Relaxed structures from a DFT study of an adlayer of CO on Rh(211)

They can include metastable forms and reference structures, such as a clean host or a free molecule. Learned potentials proposed many of the starting structures, and made any amorphous part.

A slab (C8O8Rh72), relaxed in rev-vdW-DF2 with the first 36 atoms held:
88
Lattice="10.4379 0 0 -2.0876 10.227 0 0 0 25" pbc="T T F"
Rh 9.394 0.852 6
Rh 7.307 2.557 6
Rh 5.219 4.261 6
Rh 3.131 5.966 6
Rh 1.044 7.67 6
Rh -1.044 9.375 6
Rh 3.479 0 6.778
Rh 1.392 1.704 6.778
Rh -0.696 3.409 6.778
Rh 7.654 5.114 6.778
Rh 5.567 6.818 6.778
Rh 3.479 8.523 6.778
Rh 5.915 0.852 7.556
Rh 3.827 2.557 7.556
Rh 1.74 4.261 7.556
Rh -0.348 5.966 7.556
Rh 8.002 7.67 7.556
Rh 5.915 9.375 7.556
Rh 0 0 8.334
Rh 8.35 1.704 8.334
Rh 6.263 3.409 8.334
Rh 4.175 5.114 8.334
Rh 2.088 6.818 8.334
Rh 0 8.523 8.334
Rh 2.436 0.852 9.112
Rh 0.348 2.557 9.112
Rh 8.698 4.261 9.112
Rh 6.611 5.966 9.112
Rh 4.523 7.67 9.112
Rh 2.436 9.375 9.112
Rh 6.959 0 9.89
Rh 4.871 1.704 9.89
Rh 2.783 3.409 9.89
Rh 0.696 5.114 9.89
Rh -1.392 6.818 9.89
Rh 6.959 8.523 9.89
Rh 7.301 2.551 10.63
Rh 5.211 4.252 10.632
Rh 3.119 5.959 10.641
Rh 1.034 7.659 10.648
Rh 9.385 0.837 10.655
Rh -1.054 9.36 10.66
Rh 1.386 1.685 11.423
Rh 9.729 3.394 11.408
Rh 7.646 5.097 11.413
Rh 5.546 6.809 11.409
Rh 3.464 8.519 11.43
Rh 1.382 10.213 11.421
Rh 5.908 0.849 12.199
Rh 3.83 2.558 12.198
Rh 1.747 4.259 12.192
Rh -0.346 5.972 12.196
Rh 7.999 7.677 12.196
Rh 5.92 9.378 12.21
Rh 8.326 1.709 12.987
Rh 6.268 3.415 12.986
Rh 4.18 5.115 12.989
Rh 2.087 6.805 12.992
Rh 0.002 8.501 12.982
Rh 8.329 10.199 13.105
Rh 0.318 2.546 13.746
Rh 8.669 4.215 13.73
Rh 6.566 5.936 13.678
Rh 4.499 7.621 13.701
Rh 2.448 0.853 13.767
Rh 2.382 9.324 13.86
Rh 0.693 5.068 14.513
Rh 8.978 6.787 14.525
Rh 4.863 10.226 14.527
Rh 4.945 1.784 14.565
Rh 2.839 3.485 14.559
Rh 6.915 8.434 14.586
C 0.674 0.833 14.859
C 1.924 8.891 15.6
C 4.504 3.422 15.7
C -0.953 5.204 15.723
C 6.509 1.434 15.866
O 0.508 0.652 16.021
C 1.961 4.67 16.01
C 5.613 9.045 16.005
C 8.227 7.834 16.062
O 5.004 4.059 16.542
O 9.133 4.75 16.75
O 1.649 8.622 16.684
O 6.931 1.86 16.865
O 2.139 4.944 17.128
O 5.343 8.807 17.117
O 8.406 8.013 17.198

A slab (C8O8Rh72), relaxed in rev-vdW-DF2 with the first 36 atoms held:
88
Lattice="10.4379 0 0 -2.0876 10.227 0 0 0 25" pbc="T T F"
Rh 9.394 0.852 6
Rh 7.307 2.557 6
Rh 5.219 4.261 6
Rh 3.131 5.966 6
Rh 1.044 7.67 6
Rh -1.044 9.375 6
Rh 3.479 0 6.778
Rh 1.392 1.704 6.778
Rh -0.696 3.409 6.778
Rh 7.654 5.114 6.778
Rh 5.567 6.818 6.778
Rh 3.479 8.523 6.778
Rh 5.915 0.852 7.556
Rh 3.827 2.557 7.556
Rh 1.74 4.261 7.556
Rh -0.348 5.966 7.556
Rh 8.002 7.67 7.556
Rh 5.915 9.375 7.556
Rh 0 0 8.334
Rh 8.35 1.704 8.334
Rh 6.263 3.409 8.334
Rh 4.175 5.114 8.334
Rh 2.088 6.818 8.334
Rh 0 8.523 8.334
Rh 2.436 0.852 9.112
Rh 0.348 2.557 9.112
Rh 8.698 4.261 9.112
Rh 6.611 5.966 9.112
Rh 4.523 7.67 9.112
Rh 2.436 9.375 9.112
Rh 6.959 0 9.89
Rh 4.871 1.704 9.89
Rh 2.783 3.409 9.89
Rh 0.696 5.114 9.89
Rh -1.392 6.818 9.89
Rh 6.959 8.523 9.89
Rh 7.301 2.551 10.632
Rh 5.21 4.252 10.637
Rh 3.121 5.959 10.642
Rh 1.033 7.657 10.646
Rh 9.384 0.837 10.651
Rh -1.054 9.36 10.664
Rh 1.386 1.684 11.424
Rh 9.729 3.394 11.405
Rh 7.644 5.098 11.41
Rh 5.551 6.81 11.413
Rh 3.463 8.517 11.431
Rh 1.377 10.21 11.422
Rh 5.905 0.846 12.187
Rh 3.83 2.56 12.206
Rh 1.747 4.258 12.184
Rh -0.348 5.971 12.203
Rh 8.003 7.679 12.207
Rh 5.918 9.379 12.21
Rh 8.331 1.717 12.982
Rh 6.261 3.413 12.996
Rh 4.185 5.112 12.998
Rh 2.093 6.812 12.984
Rh 0 8.496 12.983
Rh 8.316 10.206 13.106
Rh 0.319 2.577 13.748
Rh 8.668 4.224 13.698
Rh 6.584 5.935 13.69
Rh 4.504 7.618 13.699
Rh 2.428 0.837 13.767
Rh 2.394 9.328 13.858
Rh 6.967 0.022 14.527
Rh 4.915 1.739 14.544
Rh 0.707 5.11 14.523
Rh 2.818 3.476 14.553
Rh 8.997 6.781 14.566
Rh 6.913 8.442 14.587
C 0.662 0.843 14.855
C 1.938 8.922 15.606
C 6.545 1.577 15.764
C 2.276 4.971 15.812
O 0.49 0.69 16.02
C -0.614 5.575 15.98
C 5.675 9.157 16.033
C 3.829 2.561 16.05
C 8.226 7.893 16.061
O 7.015 2.121 16.683
O 1.657 8.683 16.696
O 2.674 5.526 16.759
O -0.817 5.249 17.084
O 3.773 2.472 17.213
O 8.418 8.12 17.187
O 5.451 8.979 17.165

A slab (C10O10Rh72), relaxed in rev-vdW-DF2 with the first 36 atoms held:
92
Lattice="10.4379 0 0 -2.0876 10.227 0 0 0 25" pbc="T T F"
Rh 9.394 0.852 6
Rh 7.307 2.557 6
Rh 5.219 4.261 6
Rh 3.131 5.966 6
Rh 1.044 7.67 6
Rh -1.044 9.375 6
Rh 3.479 0 6.778
Rh 1.392 1.704 6.778
Rh -0.696 3.409 6.778
Rh 7.654 5.114 6.778
Rh 5.567 6.818 6.778
Rh 3.479 8.523 6.778
Rh 5.915 0.852 7.556
Rh 3.827 2.557 7.556
Rh 1.74 4.261 7.556
Rh -0.348 5.966 7.556
Rh 8.002 7.67 7.556
Rh 5.915 9.375 7.556
Rh 0 0 8.334
Rh 8.35 1.704 8.334
Rh 6.263 3.409 8.334
Rh 4.175 5.114 8.334
Rh 2.088 6.818 8.334
Rh 0 8.523 8.334
Rh 2.436 0.852 9.112
Rh 0.348 2.557 9.112
Rh 8.698 4.261 9.112
Rh 6.611 5.966 9.112
Rh 4.523 7.67 9.112
Rh 2.436 9.375 9.112
Rh 6.959 0 9.89
Rh 4.871 1.704 9.89
Rh 2.783 3.409 9.89
Rh 0.696 5.114 9.89
Rh -1.392 6.818 9.89
Rh 6.959 8.523 9.89
Rh 5.217 4.257 10.633
Rh 3.132 5.966 10.635
Rh 1.041 7.667 10.633
Rh 9.385 0.841 10.66
Rh 7.302 2.554 10.651
Rh -1.046 9.37 10.651
Rh 1.387 1.688 11.417
Rh 9.727 3.401 11.417
Rh 7.639 5.097 11.418
Rh 5.563 6.81 11.434
Rh 3.472 8.517 11.434
Rh 1.379 10.208 11.418
Rh 5.907 0.842 12.207
Rh 3.831 2.559 12.196
Rh 1.734 4.254 12.182
Rh -0.347 5.97 12.196
Rh 7.994 7.661 12.207
Rh 5.922 9.384 12.212
Rh 6.233 3.396 12.972
Rh 4.168 5.117 12.969
Rh 2.092 6.812 12.969
Rh -0.007 8.491 12.972
Rh 8.314 1.687 13.092
Rh 8.341 10.188 13.092
Rh 2.445 0.837 13.748
Rh 8.681 4.268 13.748
Rh 4.488 7.626 13.706
Rh 0.341 2.549 13.809
Rh 6.553 5.885 13.863
Rh 2.367 9.302 13.863
Rh 2.825 3.481 14.525
Rh 0.758 5.168 14.525
Rh 4.888 1.71 14.576
Rh -1.39 6.836 14.576
Rh 6.932 8.459 14.56
Rh 4.814 10.189 14.56
C 0.751 0.763 14.876
C 8.948 2.593 14.877
C 6.233 5.289 15.587
C 1.847 8.87 15.587
C 2.369 5.031 15.755
C 5.487 8.85 15.929
O 0.631 0.533 16.032
C 3.682 2.449 16.037
O 8.747 2.429 16.033
C -0.424 5.801 16.037
C 6.132 1.101 16.065
C 8.202 7.933 16.065
O 6.056 4.935 16.666
O 2.83 5.596 16.667
O 1.535 8.625 16.666
O 5.168 8.46 16.986
O 6.295 1.257 17.207
O 3.482 2.298 17.177
O -0.533 5.576 17.177
O 8.323 8.124 17.207

A slab (C10O10Rh72), relaxed in rev-vdW-DF2 with the first 36 atoms held:
92
Lattice="10.4379 0 0 -2.0876 10.227 0 0 0 25" pbc="T T F"
Rh 9.394 0.852 6
Rh 7.307 2.557 6
Rh 5.219 4.261 6
Rh 3.131 5.966 6
Rh 1.044 7.67 6
Rh -1.044 9.375 6
Rh 3.479 0 6.778
Rh 1.392 1.704 6.778
Rh -0.696 3.409 6.778
Rh 7.654 5.114 6.778
Rh 5.567 6.818 6.778
Rh 3.479 8.523 6.778
Rh 5.915 0.852 7.556
Rh 3.827 2.557 7.556
Rh 1.74 4.261 7.556
Rh -0.348 5.966 7.556
Rh 8.002 7.67 7.556
Rh 5.915 9.375 7.556
Rh 0 0 8.334
Rh 8.35 1.704 8.334
Rh 6.263 3.409 8.334
Rh 4.175 5.114 8.334
Rh 2.088 6.818 8.334
Rh 0 8.523 8.334
Rh 2.436 0.852 9.112
Rh 0.348 2.557 9.112
Rh 8.698 4.261 9.112
Rh 6.611 5.966 9.112
Rh 4.523 7.67 9.112
Rh 2.436 9.375 9.112
Rh 6.959 0 9.89
Rh 4.871 1.704 9.89
Rh 2.783 3.409 9.89
Rh 0.696 5.114 9.89
Rh -1.392 6.818 9.89
Rh 6.959 8.523 9.89
Rh 9.391 0.84 10.647
Rh 7.304 2.555 10.639
Rh 5.218 4.26 10.634
Rh 3.13 5.963 10.639
Rh 1.032 7.664 10.647
Rh -1.042 9.377 10.655
Rh 9.73 3.4 11.422
Rh 7.643 5.103 11.432
Rh 5.559 6.805 11.431
Rh 3.473 8.509 11.422
Rh 1.378 1.692 11.457
Rh 1.382 10.211 11.457
Rh 5.901 0.849 12.191
Rh 3.821 2.549 12.203
Rh 1.739 4.247 12.191
Rh -0.349 5.967 12.202
Rh 7.995 7.661 12.206
Rh 5.917 9.374 12.202
Rh 8.34 1.707 12.981
Rh 6.258 3.398 12.981
Rh 4.165 5.106 12.981
Rh 2.092 6.808 12.981
Rh -0.008 8.501 12.986
Rh 8.331 10.215 12.986
Rh 8.67 4.239 13.689
Rh 4.507 7.638 13.689
Rh 2.389 0.795 13.855
Rh 0.292 2.53 13.855
Rh 6.56 5.904 13.859
Rh 2.421 9.315 13.855
Rh 6.983 0.041 14.528
Rh 0.731 5.145 14.528
Rh 4.924 1.767 14.554
Rh 2.834 3.473 14.555
Rh -1.387 6.834 14.567
Rh 6.973 8.531 14.567
C 2.098 0.436 15.642
C -0.235 2.33 15.619
C 6.225 5.498 15.632
C 2.333 8.756 15.619
C 6.545 1.583 15.767
C 2.328 5.022 15.769
C -0.445 5.805 16.038
C 8.307 8.043 16.015
C 5.78 9.25 16.038
C 4.006 2.775 16.054
O 7 2.121 16.698
O 9.917 2.208 16.727
O 6.042 5.276 16.746
O 2.762 5.574 16.703
O 2.272 8.45 16.726
O 1.954 0.259 16.771
O 8.515 8.297 17.135
O 4.056 2.836 17.218
O -0.556 5.592 17.181
O 5.595 9.101 17.183

A slab (C10O10Rh72), relaxed in rev-vdW-DF2 with the first 36 atoms held:
92
Lattice="10.4379 0 0 -2.0876 10.227 0 0 0 25" pbc="T T F"
Rh 9.394 0.852 6
Rh 7.307 2.557 6
Rh 5.219 4.261 6
Rh 3.131 5.966 6
Rh 1.044 7.67 6
Rh -1.044 9.375 6
Rh 3.479 0 6.778
Rh 1.392 1.704 6.778
Rh -0.696 3.409 6.778
Rh 7.654 5.114 6.778
Rh 5.567 6.818 6.778
Rh 3.479 8.523 6.778
Rh 5.915 0.852 7.556
Rh 3.827 2.557 7.556
Rh 1.74 4.261 7.556
Rh -0.348 5.966 7.556
Rh 8.002 7.67 7.556
Rh 5.915 9.375 7.556
Rh 0 0 8.334
Rh 8.35 1.704 8.334
Rh 6.263 3.409 8.334
Rh 4.175 5.114 8.334
Rh 2.088 6.818 8.334
Rh 0 8.523 8.334
Rh 2.436 0.852 9.112
Rh 0.348 2.557 9.112
Rh 8.698 4.261 9.112
Rh 6.611 5.966 9.112
Rh 4.523 7.67 9.112
Rh 2.436 9.375 9.112
Rh 6.959 0 9.89
Rh 4.871 1.704 9.89
Rh 2.783 3.409 9.89
Rh 0.696 5.114 9.89
Rh -1.392 6.818 9.89
Rh 6.959 8.523 9.89
Rh 9.396 0.848 10.637
Rh 7.307 2.557 10.639
Rh 5.213 4.255 10.64
Rh -1.046 9.374 10.64
Rh 3.128 5.964 10.658
Rh 1.035 7.659 10.653
Rh 1.38 1.693 11.429
Rh 9.741 3.398 11.436
Rh 7.644 5.105 11.435
Rh 5.551 6.801 11.422
Rh 3.476 8.507 11.426
Rh 1.378 10.219 11.425
Rh 5.913 0.845 12.185
Rh 3.819 2.559 12.204
Rh 1.738 4.254 12.216
Rh -0.337 5.966 12.206
Rh 7.991 7.661 12.193
Rh 5.917 9.38 12.199
Rh 8.351 1.706 12.97
Rh 6.268 3.406 12.981
Rh 4.17 5.089 12.982
Rh -0.03 8.507 12.972
Rh 8.348 10.207 12.977
Rh 2.066 6.795 13.104
Rh 8.67 4.221 13.7
Rh 2.425 0.806 13.78
Rh 4.522 7.66 13.751
Rh 2.408 9.369 13.844
Rh 0.31 2.478 13.854
Rh 6.559 5.915 13.853
Rh 7.017 0.075 14.537
Rh 4.949 1.785 14.543
Rh 9.035 6.829 14.53
Rh 2.812 3.449 14.6
Rh 0.665 5.056 14.564
Rh 6.996 8.547 14.558
C 2.801 7.613 14.901
C 1.149 10.007 15.309
C 0.022 1.895 15.589
C 6.118 5.591 15.622
C 6.641 1.686 15.691
C 8.461 8.18 15.93
C -0.723 5.573 15.96
O 2.711 7.327 16.048
C 5.86 9.335 16.048
C 4.026 2.764 16.069
C 1.904 4.508 16.08
O 0.939 9.831 16.448
O 7.147 2.293 16.552
O -0.139 1.555 16.676
O 5.862 5.419 16.73
O -1.033 5.251 17.041
O -1.651 8.544 16.988
O 4.141 2.783 17.228
O 1.983 4.681 17.229
O 5.735 9.223 17.203

A slab (C10O10Rh72), relaxed in rev-vdW-DF2 with the first 36 atoms held:
92
Lattice="10.4379 0 0 -2.0876 10.227 0 0 0 25" pbc="T T F"
Rh 9.394 0.852 6
Rh 7.307 2.557 6
Rh 5.219 4.261 6
Rh 3.131 5.966 6
Rh 1.044 7.67 6
Rh -1.044 9.375 6
Rh 3.479 0 6.778
Rh 1.392 1.704 6.778
Rh -0.696 3.409 6.778
Rh 7.654 5.114 6.778
Rh 5.567 6.818 6.778
Rh 3.479 8.523 6.778
Rh 5.915 0.852 7.556
Rh 3.827 2.557 7.556
Rh 1.74 4.261 7.556
Rh -0.348 5.966 7.556
Rh 8.002 7.67 7.556
Rh 5.915 9.375 7.556
Rh 0 0 8.334
Rh 8.35 1.704 8.334
Rh 6.263 3.409 8.334
Rh 4.175 5.114 8.334
Rh 2.088 6.818 8.334
Rh 0 8.523 8.334
Rh 2.436 0.852 9.112
Rh 0.348 2.557 9.112
Rh 8.698 4.261 9.112
Rh 6.611 5.966 9.112
Rh 4.523 7.67 9.112
Rh 2.436 9.375 9.112
Rh 6.959 0 9.89
Rh 4.871 1.704 9.89
Rh 2.783 3.409 9.89
Rh 0.696 5.114 9.89
Rh -1.392 6.818 9.89
Rh 6.959 8.523 9.89
Rh 9.393 0.849 10.634
Rh 3.13 5.962 10.634
Rh 7.306 2.55 10.65
Rh 5.213 4.256 10.651
Rh 1.044 7.663 10.65
Rh -1.05 9.37 10.651
Rh 1.375 1.69 11.423
Rh 9.736 3.39 11.431
Rh 7.647 5.102 11.427
Rh 5.551 6.803 11.423
Rh 3.473 8.504 11.432
Rh 1.385 10.216 11.427
Rh 5.914 0.864 12.201
Rh 3.831 2.555 12.206
Rh 1.736 4.253 12.184
Rh -0.349 5.977 12.201
Rh 8.006 7.669 12.206
Rh 5.911 9.366 12.184
Rh 10.421 0 12.98
Rh 8.355 1.688 12.976
Rh 4.158 5.114 12.98
Rh 2.092 6.801 12.976
Rh 6.24 3.377 13.09
Rh -0.023 8.491 13.09
Rh 2.409 0.842 13.757
Rh 0.318 2.504 13.844
Rh 8.692 4.232 13.765
Rh 6.585 5.955 13.757
Rh 4.493 7.618 13.844
Rh 2.429 9.345 13.765
Rh 6.986 0.016 14.521
Rh 0.724 5.13 14.521
Rh 4.838 1.689 14.577
Rh 2.818 3.465 14.562
Rh 9.014 6.803 14.577
Rh 6.993 8.579 14.562
C 6.908 4.205 14.851
C 0.646 9.319 14.851
C 0.211 2.202 15.671
C 4.39 7.313 15.671
C 2.137 4.823 15.931
C 6.311 9.937 15.931
C 5.702 0.533 16.004
O 6.752 4.018 16.014
C -0.559 5.65 16.005
O 0.489 9.132 16.014
C 3.892 2.655 16.087
C 8.073 7.775 16.087
O 0.194 2.07 16.813
O 4.375 7.179 16.813
O 8.644 0.082 17.008
O 2.383 5.195 17.007
O 5.525 0.217 17.114
O -0.734 5.336 17.116
O 3.897 2.691 17.252
O 8.085 7.816 17.251

A slab (C12O12Rh72), relaxed in rev-vdW-DF2 with the first 36 atoms held:
96
Lattice="10.4379 0 0 -2.0876 10.227 0 0 0 25" pbc="T T F"
Rh 9.394 0.852 6
Rh 7.307 2.557 6
Rh 5.219 4.261 6
Rh 3.131 5.966 6
Rh 1.044 7.67 6
Rh -1.044 9.375 6
Rh 3.479 0 6.778
Rh 1.392 1.704 6.778
Rh -0.696 3.409 6.778
Rh 7.654 5.114 6.778
Rh 5.567 6.818 6.778
Rh 3.479 8.523 6.778
Rh 5.915 0.852 7.556
Rh 3.827 2.557 7.556
Rh 1.74 4.261 7.556
Rh -0.348 5.966 7.556
Rh 8.002 7.67 7.556
Rh 5.915 9.375 7.556
Rh 0 0 8.334
Rh 8.35 1.704 8.334
Rh 6.263 3.409 8.334
Rh 4.175 5.114 8.334
Rh 2.088 6.818 8.334
Rh 0 8.523 8.334
Rh 2.436 0.852 9.112
Rh 0.348 2.557 9.112
Rh 8.698 4.261 9.112
Rh 6.611 5.966 9.112
Rh 4.523 7.67 9.112
Rh 2.436 9.375 9.112
Rh 6.959 0 9.89
Rh 4.871 1.704 9.89
Rh 2.783 3.409 9.89
Rh 0.696 5.114 9.89
Rh -1.392 6.818 9.89
Rh 6.959 8.523 9.89
Rh 7.311 2.562 10.645
Rh 5.205 4.249 10.65
Rh 1.048 7.675 10.645
Rh -1.058 9.362 10.65
Rh 9.384 0.836 10.65
Rh 3.122 5.95 10.65
Rh 1.367 1.674 11.408
Rh 9.741 3.397 11.404
Rh 7.644 5.11 11.404
Rh 5.542 6.787 11.408
Rh 3.478 8.511 11.404
Rh 1.381 10.224 11.404
Rh 5.922 0.86 12.2
Rh 3.838 2.557 12.2
Rh 1.738 4.272 12.201
Rh -0.341 5.974 12.2
Rh 8.013 7.671 12.2
Rh 5.913 9.386 12.201
Rh -0.001 -0.001 13.123
Rh 8.334 1.676 13.059
Rh 6.238 3.387 13.057
Rh 4.174 5.112 13.123
Rh 2.071 6.789 13.059
Rh -0.025 8.501 13.057
Rh 2.427 0.847 13.741
Rh 0.344 2.548 13.74
Rh 6.602 5.96 13.741
Rh 4.519 7.661 13.74
Rh 8.682 4.241 13.79
Rh 2.42 9.354 13.79
Rh 6.929 0.003 14.571
Rh 4.878 1.677 14.567
Rh 2.74 3.358 14.611
Rh 0.667 5.117 14.571
Rh -1.385 6.791 14.567
Rh 6.915 8.472 14.611
C 9.053 2.511 14.865
C 6.912 4.255 14.863
C 2.79 7.625 14.865
C 0.649 9.368 14.863
C 3.997 4.891 15.112
C 8.172 10.005 15.112
C 3.507 2.065 16.01
O 8.887 2.267 16.011
C 1.34 3.875 16.024
O 6.706 4.041 16.009
C 7.682 7.179 16.011
O 2.624 7.38 16.011
C 5.516 8.988 16.024
O 0.443 9.155 16.009
O 0.179 0.215 16.133
C 6.108 1.095 16.075
O 4.354 5.328 16.134
C -0.155 6.209 16.075
O 3.281 1.722 17.1
O 1.066 3.598 17.121
O 7.457 6.837 17.1
O 5.242 8.712 17.121
O 6.243 1.266 17.216
O -0.019 6.38 17.216

A slab (C12O12Rh72), relaxed in rev-vdW-DF2 with the first 36 atoms held:
96
Lattice="10.4379 0 0 -2.0876 10.227 0 0 0 25" pbc="T T F"
Rh 9.394 0.852 6
Rh 7.307 2.557 6
Rh 5.219 4.261 6
Rh 3.131 5.966 6
Rh 1.044 7.67 6
Rh -1.044 9.375 6
Rh 3.479 0 6.778
Rh 1.392 1.704 6.778
Rh -0.696 3.409 6.778
Rh 7.654 5.114 6.778
Rh 5.567 6.818 6.778
Rh 3.479 8.523 6.778
Rh 5.915 0.852 7.556
Rh 3.827 2.557 7.556
Rh 1.74 4.261 7.556
Rh -0.348 5.966 7.556
Rh 8.002 7.67 7.556
Rh 5.915 9.375 7.556
Rh 0 0 8.334
Rh 8.35 1.704 8.334
Rh 6.263 3.409 8.334
Rh 4.175 5.114 8.334
Rh 2.088 6.818 8.334
Rh 0 8.523 8.334
Rh 2.436 0.852 9.112
Rh 0.348 2.557 9.112
Rh 8.698 4.261 9.112
Rh 6.611 5.966 9.112
Rh 4.523 7.67 9.112
Rh 2.436 9.375 9.112
Rh 6.959 0 9.89
Rh 4.871 1.704 9.89
Rh 2.783 3.409 9.89
Rh 0.696 5.114 9.89
Rh -1.392 6.818 9.89
Rh 6.959 8.523 9.89
Rh 9.389 0.854 10.641
Rh 7.313 2.554 10.641
Rh 5.227 4.271 10.632
Rh 3.127 5.972 10.641
Rh 1.046 7.665 10.641
Rh -1.048 9.369 10.661
Rh 1.379 1.694 11.418
Rh 7.65 5.098 11.445
Rh 5.552 6.811 11.445
Rh 1.384 10.213 11.419
Rh 9.731 3.388 11.456
Rh 3.461 8.507 11.456
Rh 5.918 0.837 12.193
Rh 3.842 2.575 12.172
Rh 1.724 4.261 12.193
Rh -0.359 5.964 12.2
Rh 7.978 7.64 12.215
Rh 5.915 9.364 12.2
Rh 8.357 1.686 12.979
Rh 6.253 3.376 12.955
Rh 4.145 5.097 12.955
Rh 2.068 6.821 12.979
Rh -0.036 8.494 13.105
Rh 8.329 10.186 13.104
Rh 2.449 0.869 13.68
Rh 0.316 2.53 13.856
Rh 8.664 4.186 13.852
Rh 6.517 5.852 13.869
Rh 4.456 7.622 13.853
Rh 2.416 9.338 13.855
Rh 4.902 1.724 14.522
Rh 2.796 3.444 14.522
Rh 7.036 0.094 14.575
Rh 0.772 5.209 14.576
Rh 9.017 6.755 14.554
Rh 6.902 8.482 14.554
C -0.753 9.73 14.671
C 5.926 5.127 15.465
C 0.328 2.183 15.679
C 8.52 3.969 15.687
C 4.271 7.434 15.687
C 2.076 9.283 15.68
O -0.861 9.597 15.849
C 6.302 1.405 15.949
C 3.645 2.335 15.992
C 2.2 4.749 15.951
C 0.026 6.478 15.963
C 7.804 7.427 16.046
C 6.338 9.842 15.965
O 5.602 4.73 16.497
O 0.348 2.01 16.815
O 8.466 3.882 16.834
O 4.197 7.362 16.833
O 1.906 9.27 16.816
O 6.52 1.759 17.038
O 2.5 5.031 17.042
O 0.251 6.867 17.038
O 6.671 10.137 17.042
O 3.453 2.099 17.119
O 7.638 7.225 17.183

A slab (C12O12Rh72), relaxed in rev-vdW-DF2 with the first 36 atoms held:
96
Lattice="10.4379 0 0 -2.0876 10.227 0 0 0 25" pbc="T T F"
Rh 9.394 0.852 6
Rh 7.307 2.557 6
Rh 5.219 4.261 6
Rh 3.131 5.966 6
Rh 1.044 7.67 6
Rh -1.044 9.375 6
Rh 3.479 0 6.778
Rh 1.392 1.704 6.778
Rh -0.696 3.409 6.778
Rh 7.654 5.114 6.778
Rh 5.567 6.818 6.778
Rh 3.479 8.523 6.778
Rh 5.915 0.852 7.556
Rh 3.827 2.557 7.556
Rh 1.74 4.261 7.556
Rh -0.348 5.966 7.556
Rh 8.002 7.67 7.556
Rh 5.915 9.375 7.556
Rh 0 0 8.334
Rh 8.35 1.704 8.334
Rh 6.263 3.409 8.334
Rh 4.175 5.114 8.334
Rh 2.088 6.818 8.334
Rh 0 8.523 8.334
Rh 2.436 0.852 9.112
Rh 0.348 2.557 9.112
Rh 8.698 4.261 9.112
Rh 6.611 5.966 9.112
Rh 4.523 7.67 9.112
Rh 2.436 9.375 9.112
Rh 6.959 0 9.89
Rh 4.871 1.704 9.89
Rh 2.783 3.409 9.89
Rh 0.696 5.114 9.89
Rh -1.392 6.818 9.89
Rh 6.959 8.523 9.89
Rh 7.306 2.557 10.644
Rh 5.22 4.261 10.643
Rh 1.044 7.671 10.644
Rh -1.043 9.375 10.644
Rh 9.397 0.855 10.653
Rh 3.134 5.969 10.652
Rh 1.38 1.699 11.421
Rh 9.738 3.397 11.421
Rh 7.64 5.095 11.414
Rh 5.556 6.812 11.421
Rh 3.476 8.51 11.421
Rh 1.377 10.209 11.413
Rh 5.916 0.845 12.199
Rh 3.82 2.556 12.199
Rh 1.747 4.271 12.206
Rh -0.347 5.959 12.199
Rh 7.995 7.669 12.199
Rh 5.923 9.384 12.206
Rh 6.237 3.377 12.96
Rh -0.026 8.491 12.96
Rh 8.319 1.689 13.074
Rh 4.166 5.08 13.073
Rh 2.056 6.803 13.073
Rh 8.342 10.194 13.074
Rh 2.434 0.805 13.822
Rh 0.331 2.535 13.807
Rh 8.652 4.25 13.822
Rh 6.608 5.918 13.823
Rh 4.504 7.648 13.809
Rh 2.39 9.364 13.822
Rh 6.951 0.009 14.564
Rh 4.924 1.769 14.583
Rh 2.795 3.403 14.563
Rh 0.688 5.123 14.564
Rh -1.339 6.883 14.583
Rh 6.97 8.517 14.564
C 0.708 0.763 14.913
C 8.953 2.547 14.912
C 4.879 5.875 14.912
C 2.693 7.664 14.914
C 7.514 4.944 15.365
C 1.26 10.066 15.367
O 0.466 0.535 16.046
O 8.78 2.263 16.044
C 1.471 3.932 16.008
O 4.634 5.645 16.044
O 2.514 7.379 16.046
C 5.651 9.049 16.01
C 6.176 1.121 16.071
C 4.035 2.862 16.072
C -0.092 6.228 16.072
C 8.215 7.981 16.07
O 7.354 4.747 16.505
O 1.103 9.873 16.508
O 1.221 3.625 17.104
O 5.403 8.746 17.108
O 6.312 1.251 17.216
O 4.132 3.017 17.219
O 0.039 6.352 17.22
O 8.317 8.142 17.216
